Relaxed structures: Ia-3 Dy2O3(110) on R-3m RbDyO2(10-14)

2 cells of Dy2O3(110) on 6 of RbDyO2(10-14), with [001] along [1-210]; the film is strained by +1.9% and −1.6% in the plane and +0.1% along its normal. The learned potential PET-MAD placed the film on the substrate, for up to three pairs of terminations. DFT then relaxed up to 6 Å on each side of the interface, with the rest of the substrate held and the rest of the film rigid, and the same atoms of each slab alone.

The interface (128 Dy, 216 O and 48 Rb atoms), relaxed in r2SCAN+rVV10:
392
Lattice="10.3993 0 0 0 15.2262 0 0 0 51.2" pbc="T T F"
Rb 1.742 4.134 6.676
Rb 5.208 4.134 6.676
Rb 8.674 4.134 6.676
Rb 1.742 11.747 6.676
Rb 5.208 11.747 6.676
Rb 8.674 11.747 6.676
O 3.462 6.509 6.964
O 6.929 6.509 6.964
O 10.395 6.509 6.964
O 3.462 14.122 6.964
O 6.929 14.122 6.964
O 10.395 14.122 6.964
Dy 1.731 0.283 7.225
Dy 5.197 0.283 7.225
Dy 8.664 0.283 7.225
Dy 1.731 7.896 7.225
Dy 5.197 7.896 7.225
Dy 8.664 7.896 7.225
O 3.464 1.851 7.332
O 6.93 1.851 7.332
O 10.397 1.851 7.332
O 3.464 9.465 7.332
O 6.93 9.465 7.332
O 10.397 9.465 7.332
O 1.732 0.466 9.401
O 5.198 0.466 9.401
O 8.665 0.466 9.401
O 1.732 8.079 9.401
O 5.198 8.079 9.401
O 8.665 8.079 9.401
Dy 3.465 2.004 9.609
Dy 6.932 2.004 9.609
Dy 10.398 2.004 9.609
Rb 0.003 5.701 9.613
Rb 3.469 5.701 9.613
Rb 6.936 5.701 9.613
Dy 3.465 9.617 9.609
Dy 6.932 9.617 9.609
Dy 10.398 9.617 9.609
Rb 0.003 13.315 9.613
Rb 3.469 13.315 9.613
Rb 6.936 13.315 9.613
O 1.732 3.46 9.894
O 5.198 3.46 9.894
O 8.665 3.46 9.894
O 1.732 11.073 9.894
O 5.198 11.073 9.894
O 8.665 11.073 9.894
O 0 2.028 11.946
O 3.466 2.028 11.946
O 6.933 2.028 11.946
O 0 9.642 11.946
O 3.466 9.642 11.946
O 6.933 9.642 11.946
Dy 1.733 3.528 12.196
Dy 5.2 3.528 12.196
Dy 8.666 3.528 12.196
Rb 1.733 7.334 12.196
Rb 5.2 7.334 12.196
Rb 8.666 7.334 12.196
Dy 1.733 11.141 12.196
Dy 5.2 11.141 12.196
Dy 8.666 11.141 12.196
Rb 1.733 14.948 12.196
Rb 5.2 14.948 12.196
Rb 8.666 14.948 12.196
O 0 5.027 12.446
O 3.466 5.027 12.446
O 6.933 5.027 12.446
O 0 12.64 12.446
O 3.466 12.64 12.446
O 6.933 12.64 12.446
O 1.733 3.607 14.5
O 5.2 3.607 14.5
O 8.666 3.607 14.5
O 1.733 11.22 14.5
O 5.2 11.22 14.5
O 8.666 11.22 14.5
Rb 0 1.3 14.75
Rb 3.466 1.3 14.75
Rb 6.933 1.3 14.75
Dy 0 5.106 14.75
Dy 3.466 5.106 14.75
Dy 6.933 5.106 14.75
Rb 0 8.913 14.75
Rb 3.466 8.913 14.75
Rb 6.933 8.913 14.75
Dy 0 12.719 14.75
Dy 3.466 12.719 14.75
Dy 6.933 12.719 14.75
O 1.733 6.606 14.999
O 5.2 6.606 14.999
O 8.666 6.606 14.999
O 1.733 14.219 14.999
O 5.2 14.219 14.999
O 8.666 14.219 14.999
O 0 5.185 17.054
O 3.466 5.185 17.054
O 6.933 5.185 17.054
O 0 12.798 17.054
O 3.466 12.798 17.054
O 6.933 12.798 17.054
Rb 1.733 2.878 17.303
Rb 5.2 2.878 17.303
Rb 8.666 2.878 17.303
Dy 1.733 6.685 17.303
Dy 5.2 6.685 17.303
Dy 8.666 6.685 17.303
Rb 1.733 10.491 17.303
Rb 5.2 10.491 17.303
Rb 8.666 10.491 17.303
Dy 1.733 14.298 17.303
Dy 5.2 14.298 17.303
Dy 8.666 14.298 17.303
O 0 0.571 17.553
O 3.466 0.571 17.553
O 6.933 0.571 17.553
O 0 8.184 17.553
O 3.466 8.184 17.553
O 6.933 8.184 17.553
O 1.733 6.763 19.607
O 5.2 6.763 19.607
O 8.666 6.763 19.607
O 1.733 14.377 19.607
O 5.2 14.377 19.607
O 8.666 14.377 19.607
Dy 0 0.65 19.857
Dy 3.466 0.65 19.857
Dy 6.933 0.65 19.857
Rb 0 4.456 19.857
Rb 3.466 4.456 19.857
Rb 6.933 4.456 19.857
Dy 0 8.263 19.857
Dy 3.466 8.263 19.857
Dy 6.933 8.263 19.857
Rb 0 12.069 19.857
Rb 3.466 12.069 19.857
Rb 6.933 12.069 19.857
O 1.733 2.149 20.106
O 5.2 2.149 20.106
O 8.666 2.149 20.106
O 1.733 9.762 20.106
O 5.2 9.762 20.106
O 8.666 9.762 20.106
O 3.518 0.742 22.108
O 3.434 8.347 22.145
O 10.347 8.335 22.133
O 0.04 0.728 22.173
O 6.999 0.727 22.162
O 6.863 8.338 22.151
Rb 1.766 6.039 22.288
Rb 1.684 13.625 22.343
Dy 1.798 2.229 22.361
Dy 5.288 2.191 22.445
Dy 8.737 2.198 22.45
Rb 8.627 6.03 22.421
Dy 1.655 9.838 22.369
Dy 5.141 9.819 22.426
Dy 8.574 9.85 22.412
Rb 5.221 13.628 22.44
Rb 5.184 6.043 22.55
Rb 8.667 13.684 22.52
O 0.028 3.717 22.594
O 3.609 3.666 22.622
O 10.297 11.316 22.587
O 3.418 11.3 22.671
O 6.803 11.335 22.751
O 7.025 3.662 22.858
O 1.812 2.326 24.594
O 1.578 9.904 24.621
O 8.504 9.933 24.649
Rb 3.47 15.221 24.7
Dy 0.278 3.958 24.832
O 1.984 5.276 24.833
Rb 10.338 7.678 24.826
O 5.326 2.238 24.928
Dy 3.538 3.729 24.919
Dy 10.272 11.367 24.899
Dy 3.176 11.472 24.911
O 8.932 2.312 25.01
Rb 3.15 7.667 24.953
O 5.064 9.871 25.013
O 1.521 12.862 24.971
Rb 0.318 0.064 25.138
Rb 6.887 7.644 25.06
Dy 6.827 11.473 25.077
Rb 7.073 0.006 25.217
Dy 7.078 3.818 25.152
O 8.831 5.317 25.17
O 4.937 12.895 25.178
O 8.598 12.904 25.298
O 5.297 5.236 25.418
O 9.88 11.11 27.14
O 3.617 3.517 27.199
O 0.36 3.909 27.195
Dy 9.359 2.181 27.266
O 8.182 7.638 27.33
Dy 4.734 9.702 27.257
O 3.266 11.243 27.344
O 6.236 11.47 27.32
O 3.183 15.167 27.256
O 7.823 3.697 27.392
Dy 9.319 5.681 27.361
Dy 4.498 13.28 27.376
O 8.762 0.116 27.535
Dy 4.395 5.614 27.451
Dy 9.391 13.215 27.451
Dy 4.661 1.555 27.617
O 0.557 7.152 27.558
O 3.76 7.726 27.58
O 5.878 14.878 27.593
Dy 9.861 9.071 27.766
Dy 1.951 3.454 28.79
O 0.504 1.656 28.919
O 5.891 5.72 28.946
O 0.681 13.37 28.852
Dy 2.063 7.468 29.125
O 5.823 9.282 29.117
Dy 2.05 15.135 29.13
O 6.27 1.946 29.184
O 1.133 9.501 29.2
Dy 7.277 11.033 29.164
Dy 7.246 15.148 29.232
O 3.026 5.415 29.267
Dy 7.24 7.507 29.31
Dy 1.998 11.571 29.292
O 8.256 13.036 29.308
O 3.485 13.331 29.432
O 3.389 1.756 29.456
Dy 7.164 3.967 29.52
O 8.646 5.722 29.494
O 8.643 9.335 29.571
O 1.047 3.765 30.887
Dy 4.585 5.848 30.873
O 0.549 7.256 30.938
Dy 9.891 13.493 30.871
O 5.728 14.888 30.95
O 3.365 7.794 31.029
O 6.189 11.402 30.966
O 8.616 0.196 31.051
Dy 4.959 1.786 31.089
Dy 10.204 1.795 31.067
Dy 4.9 9.395 31.139
Dy 10.265 9.399 31.122
O 3.348 10.993 31.112
O 8.587 3.357 31.154
O 0.568 11.556 31.195
O 1.061 15.054 31.215
O 5.713 3.926 31.262
Dy 9.863 5.33 31.321
O 6.166 7.4 31.29
Dy 4.593 12.969 31.317
O 3.387 1.88 32.646
O 8.587 9.493 32.646
O 3.508 5.439 32.733
Dy 2.03 7.253 32.727
O 8.707 13.052 32.733
Dy 7.23 14.866 32.727
O 8.233 5.74 32.873
O 3.034 13.353 32.873
O 6.241 1.643 33.047
Dy 2.039 3.692 32.959
Dy 7.237 3.691 32.959
O 1.042 9.257 33.047
Dy 2.037 11.304 32.959
Dy 7.239 11.305 32.959
Dy 2.047 0.131 33.191
O 0.569 1.945 33.184
Dy 7.247 7.745 33.191
O 5.768 9.558 33.184
O 0.69 5.504 33.272
O 5.889 13.117 33.272
Dy 4.636 2.037 34.593
Dy 9.835 9.65 34.593
O 8.732 3.458 34.676
O 3.054 7.572 34.682
O 3.533 11.071 34.676
O 8.253 15.185 34.682
O 5.893 4.009 34.76
Dy 4.309 5.596 34.83
Dy 9.493 5.595 34.83
O 0.693 11.622 34.76
Dy 4.294 13.208 34.83
Dy 9.509 13.209 34.83
O 5.894 7.182 34.9
O 0.694 14.795 34.9
O 3.536 0.115 34.983
O 3.057 3.616 34.979
O 8.736 7.728 34.983
O 8.256 11.229 34.979
Dy 9.838 1.539 35.066
Dy 4.639 9.152 35.066
O 0.692 5.683 36.387
O 5.892 13.296 36.387
O 5.767 1.634 36.475
Dy 7.248 3.446 36.468
O 0.567 9.247 36.475
Dy 2.048 11.059 36.468
O 1.041 1.933 36.613
O 6.24 9.546 36.613
Dy 2.039 7.498 36.701
Dy 7.238 7.497 36.701
Dy 2.039 15.11 36.701
Dy 7.239 15.111 36.701
O 8.234 5.448 36.79
O 3.035 13.061 36.79
Dy 2.028 3.937 36.934
O 3.509 5.748 36.925
Dy 7.228 11.55 36.934
O 8.708 13.361 36.925
O 8.584 1.699 37.014
O 3.384 9.312 37.014
Dy 9.839 5.842 38.335
Dy 4.639 13.455 38.335
O 6.219 3.769 38.423
O 5.739 7.268 38.418
O 1.019 11.382 38.423
O 0.54 14.881 38.418
O 3.383 0.202 38.501
O 8.583 7.815 38.501
Dy 4.968 1.786 38.571
Dy 10.183 1.786 38.572
O 3.384 3.376 38.643
Dy 4.983 9.399 38.572
Dy 10.167 9.399 38.571
O 8.584 10.989 38.643
O 0.543 3.925 38.724
O 1.023 7.424 38.72
O 5.743 11.538 38.724
O 6.223 15.037 38.72
Dy 4.639 5.345 38.809
Dy 9.839 12.958 38.809
O 8.584 1.866 40.125
O 3.384 9.479 40.125
O 8.718 5.449 40.222
Dy 7.237 7.246 40.223
O 3.518 13.062 40.222
Dy 2.037 14.859 40.223
Dy 2.05 3.685 40.438
Dy 7.238 3.7 40.427
O 3.027 5.739 40.374
Dy 2.038 11.313 40.427
Dy 7.25 11.298 40.438
O 8.227 13.352 40.374
O 1.051 1.636 40.513
O 6.251 9.249 40.513
Dy 7.251 0.147 40.648
Dy 2.051 7.76 40.648
O 5.766 1.948 40.692
O 0.567 9.561 40.692
O 5.875 5.501 40.768
O 0.675 13.114 40.768
Dy 9.881 2.041 42.095
Dy 4.681 9.654 42.095
O 3.528 3.442 42.205
O 0.695 3.986 42.205
O 8.3 7.581 42.171
O 8.728 11.055 42.205
O 5.894 11.599 42.205
O 3.1 15.194 42.171
Dy 9.556 5.602 42.348
Dy 4.356 13.215 42.348
O 8.261 3.647 42.43
Dy 4.277 5.568 42.405
O 0.732 7.229 42.447
O 3.062 11.26 42.43
Dy 9.477 13.181 42.405
O 5.932 14.842 42.447
O 8.739 0.111 42.47
O 3.539 7.724 42.47
Dy 4.716 1.588 42.717
Dy 9.916 9.201 42.717
O 5.925 5.643 43.843
O 0.725 13.257 43.843
O 0.622 1.602 43.886
Dy 2.087 3.359 43.908
O 5.822 9.215 43.886
Dy 7.287 10.972 43.908
Dy 2.12 7.512 44.041
Dy 7.32 15.125 44.041
O 6.481 1.959 44.15
Dy 7.29 7.532 44.087
O 1.281 9.572 44.15
Dy 2.091 15.145 44.087
O 2.727 5.457 44.195
O 7.927 13.07 44.195
Dy 7.252 4.064 44.256
Dy 2.053 11.677 44.256
O 3.353 1.669 44.443
O 8.693 5.698 44.384
O 8.553 9.282 44.443
O 3.493 13.311 44.384

The strained slab of Ia-3 Dy2O3(110) alone (80 Dy and 120 O atoms), relaxed in r2SCAN+rVV10:
200
Lattice="10.3993 0 0 0 15.2262 0 0 0 30.24" pbc="T T F"
O 8.216 7.493 6.515
O 3.017 15.106 6.515
Dy 9.735 2.145 6.585
O 3.78 3.492 6.606
O 0.604 3.946 6.64
Dy 4.535 9.758 6.585
O 8.98 11.105 6.607
O 5.804 11.559 6.64
O 8.861 0.102 6.787
O 8.255 3.6 6.845
Dy 4.253 5.59 6.804
Dy 9.472 5.618 6.774
O 3.661 7.716 6.787
O 3.055 11.213 6.845
Dy 4.272 13.231 6.774
Dy 9.452 13.204 6.804
O 0.554 7.158 6.934
O 5.754 14.771 6.934
Dy 4.549 1.444 6.962
Dy 9.749 9.057 6.962
Dy 2.054 3.456 8.182
O 5.861 5.664 8.164
Dy 7.253 11.069 8.181
O 0.661 13.277 8.164
O 0.534 1.66 8.296
O 5.734 9.273 8.296
O 6.214 1.936 8.447
Dy 2.042 7.556 8.427
O 1.015 9.549 8.447
Dy 7.241 15.169 8.428
Dy 7.195 7.49 8.463
Dy 1.995 15.104 8.463
O 3.05 5.474 8.567
O 8.25 13.087 8.567
Dy 7.19 3.917 8.749
Dy 1.991 11.53 8.749
O 3.372 1.636 8.798
O 8.657 5.75 8.779
O 8.572 9.249 8.798
O 3.458 13.363 8.779
O 1.052 3.778 10.206
Dy 4.629 5.866 10.181
O 0.555 7.268 10.235
O 6.252 11.391 10.205
Dy 9.828 13.479 10.181
O 5.754 14.881 10.235
O 8.593 0.204 10.329
O 3.393 7.817 10.329
Dy 4.986 1.767 10.39
Dy 10.167 1.799 10.399
O 8.581 3.37 10.446
Dy 4.967 9.412 10.399
Dy 10.186 9.381 10.39
O 3.381 10.984 10.446
O 5.722 3.924 10.546
O 6.208 7.409 10.528
O 0.522 11.537 10.546
O 1.008 15.022 10.528
Dy 9.855 5.345 10.616
Dy 4.655 12.958 10.616
O 3.387 1.88 11.937
O 8.586 9.493 11.937
O 3.507 5.439 12.024
Dy 2.03 7.253 12.017
O 8.707 13.052 12.024
Dy 7.23 14.866 12.017
Dy 2.039 3.692 12.249
Dy 7.237 3.691 12.25
O 8.233 5.74 12.164
Dy 2.037 11.304 12.25
Dy 7.238 11.305 12.249
O 3.033 13.353 12.164
O 6.241 1.643 12.337
O 1.041 9.257 12.337
Dy 2.047 0.131 12.481
O 0.568 1.945 12.474
Dy 7.247 7.745 12.481
O 5.768 9.558 12.474
O 0.689 5.504 12.562
O 5.889 13.117 12.562
Dy 4.636 2.037 13.884
Dy 9.835 9.65 13.884
O 8.732 3.458 13.967
O 3.053 7.572 13.973
O 3.532 11.071 13.967
O 8.253 15.185 13.973
O 5.892 4.009 14.051
Dy 4.309 5.596 14.12
Dy 9.493 5.595 14.121
O 0.693 11.622 14.051
Dy 4.293 13.208 14.121
Dy 9.509 13.209 14.12
O 5.893 7.182 14.19
O 0.694 14.795 14.19
O 3.536 0.115 14.273
O 3.056 3.616 14.269
O 8.735 7.728 14.273
O 8.256 11.229 14.269
Dy 9.838 1.539 14.356
Dy 4.638 9.152 14.356
O 0.692 5.683 15.678
O 5.891 13.296 15.678
O 5.767 1.634 15.766
Dy 7.248 3.446 15.758
O 0.567 9.247 15.766
Dy 2.048 11.059 15.758
O 1.04 1.933 15.904
O 6.24 9.546 15.904
Dy 2.039 7.498 15.992
Dy 7.238 7.497 15.991
Dy 2.038 15.11 15.991
Dy 7.239 15.111 15.992
O 8.234 5.448 16.08
O 3.034 13.061 16.08
Dy 2.028 3.937 16.224
O 3.508 5.748 16.215
Dy 7.228 11.55 16.224
O 8.708 13.361 16.215
O 8.583 1.699 16.305
O 3.384 9.312 16.305
Dy 9.838 5.842 17.625
Dy 4.639 13.455 17.625
O 6.218 3.769 17.714
O 5.739 7.268 17.709
O 1.019 11.382 17.714
O 0.539 14.881 17.709
O 3.383 0.202 17.792
O 8.582 7.815 17.792
Dy 4.967 1.786 17.862
Dy 10.183 1.786 17.862
O 3.384 3.376 17.933
Dy 4.983 9.399 17.862
Dy 10.167 9.399 17.862
O 8.583 10.989 17.933
O 0.543 3.925 18.014
O 1.022 7.424 18.01
O 5.743 11.538 18.014
O 6.222 15.037 18.01
Dy 4.639 5.345 18.099
Dy 9.839 12.958 18.099
O 8.583 1.866 19.416
O 3.383 9.479 19.416
O 8.718 5.449 19.513
Dy 7.236 7.246 19.514
O 3.518 13.062 19.513
Dy 2.037 14.859 19.514
Dy 2.05 3.685 19.728
Dy 7.238 3.7 19.717
O 3.027 5.739 19.664
Dy 2.038 11.313 19.717
Dy 7.249 11.298 19.728
O 8.226 13.352 19.664
O 1.051 1.636 19.804
O 6.251 9.249 19.804
Dy 7.25 0.147 19.938
Dy 2.051 7.76 19.938
O 5.766 1.948 19.982
O 0.566 9.561 19.982
O 5.874 5.501 20.058
O 0.675 13.114 20.058
Dy 9.88 2.041 21.385
Dy 4.681 9.654 21.385
O 3.528 3.442 21.495
O 0.694 3.986 21.495
O 8.3 7.581 21.462
O 8.727 11.055 21.495
O 5.894 11.599 21.495
O 3.1 15.194 21.462
Dy 9.556 5.602 21.639
Dy 4.356 13.215 21.639
O 8.261 3.647 21.721
Dy 4.277 5.568 21.696
O 0.732 7.229 21.737
O 3.061 11.26 21.721
Dy 9.477 13.181 21.696
O 5.931 14.842 21.737
O 8.738 0.111 21.761
O 3.539 7.724 21.761
Dy 4.716 1.588 22.008
Dy 9.915 9.201 22.008
O 5.924 5.643 23.133
O 0.725 13.257 23.133
O 0.622 1.602 23.176
Dy 2.087 3.359 23.199
O 5.821 9.215 23.176
Dy 7.287 10.972 23.199
Dy 2.12 7.512 23.331
Dy 7.319 15.125 23.331
O 6.48 1.959 23.44
Dy 7.29 7.532 23.378
O 1.28 9.572 23.44
Dy 2.09 15.145 23.378
Dy 7.252 4.064 23.547
O 2.727 5.457 23.486
Dy 2.052 11.677 23.547
O 7.926 13.07 23.486
O 3.353 1.669 23.733
O 8.693 5.698 23.674
O 8.553 9.282 23.733
O 3.493 13.311 23.674
